Relaxed structures from a DFT study of one Ru atom on free-standing monolayer 1H-TaS2 with two S vacancies, one in each face and as close as they can be

They can include metastable forms and reference structures, such as a clean host or a free molecule. Learned potentials proposed many of the starting structures, and made any amorphous part.

A slab (RuS30Ta16, net moment 2 μB), relaxed in rev-vdW-DF2:
47
Lattice="13.3021 0 0 -6.6511 11.52 0 0 0 17" pbc="T T F"
S 3.353 0.01 6.899
S 6.649 0.02 6.893
S 9.944 0.011 6.901
S 1.675 2.909 6.899
S 11.616 2.908 6.901
S -0.005 5.785 6.902
S 3.333 5.759 6.903
S 9.961 5.756 6.893
S -1.645 8.633 6.899
S 1.642 8.636 6.903
S 4.972 8.619 6.9
S 8.322 8.616 6.9
S 4.979 2.885 6.968
S 8.32 2.879 6.958
S 6.645 5.771 6.968
Ru 13.292 0.008 7.278
Ta 5.065 0.948 8.512
Ta 8.241 0.962 8.512
Ta 1.816 1.052 8.451
Ta 11.475 1.058 8.463
Ta 6.668 3.834 8.523
Ta -0.008 3.889 8.469
Ta 3.348 3.903 8.512
Ta 9.941 3.908 8.512
Ta -1.693 6.713 8.472
Ta 1.679 6.712 8.472
Ta 4.949 6.673 8.513
Ta 8.365 6.664 8.512
Ta 6.651 9.426 8.453
Ta -3.282 9.579 8.469
Ta -0.007 9.635 8.472
Ta 3.282 9.587 8.469
S -0.005 5.786 10.033
S -1.643 8.632 10.035
S 1.641 8.635 10.033
S -4.97 8.684 10.05
S -3.352 11.487 10.049
S -1.624 2.888 10.057
S 1.613 2.882 10.05
S 4.96 2.874 10.067
S 8.339 2.868 10.078
S -3.315 5.772 10.107
S 3.306 5.774 10.097
S 6.645 5.792 10.068
S 4.963 8.686 10.051
S -0.003 11.509 10.106
S 3.342 11.487 10.058

A slab (RuS30Ta16, net moment 2 μB), relaxed in rev-vdW-DF2:
47
Lattice="13.3021 0 0 -6.6511 11.52 0 0 0 17" pbc="T T F"
S -1.636 2.876 6.944
S 4.952 2.864 6.934
S 8.328 2.858 6.921
S -3.321 5.764 6.894
S 3.292 5.766 6.906
S 6.634 5.783 6.929
S -4.98 8.673 6.949
S 4.952 8.676 6.949
S -0.012 11.495 6.898
S 3.331 11.477 6.944
S 1.602 2.871 6.95
S -0.016 5.772 6.964
S -1.657 8.621 6.961
S 1.632 8.626 6.966
S -3.365 11.478 6.95
Ta 5.051 0.938 8.488
Ta 1.803 1.041 8.548
Ta 8.231 0.954 8.489
Ta 11.464 1.048 8.54
Ta 6.662 3.828 8.476
Ta -0.019 3.88 8.532
Ta 3.338 3.891 8.487
Ta 9.929 3.899 8.488
Ta -1.694 6.707 8.529
Ta 1.659 6.704 8.528
Ta 4.941 6.662 8.487
Ta 8.354 6.651 8.487
Ta 6.641 9.415 8.545
Ta -3.291 9.568 8.53
Ta -0.02 9.615 8.529
Ta 3.268 9.576 8.532
Ru 6.63 11.515 9.723
S 4.971 2.875 10.03
S 8.309 2.869 10.044
S 6.635 5.761 10.034
S 3.341 0 10.1
S 6.639 0.006 10.103
S 9.933 0 10.101
S 1.665 2.898 10.101
S 11.605 2.898 10.1
S 9.953 5.748 10.106
S -0.016 5.771 10.102
S 3.32 5.751 10.093
S -1.66 8.623 10.104
S 1.633 8.627 10.1
S 4.962 8.609 10.1
S 8.311 8.606 10.098
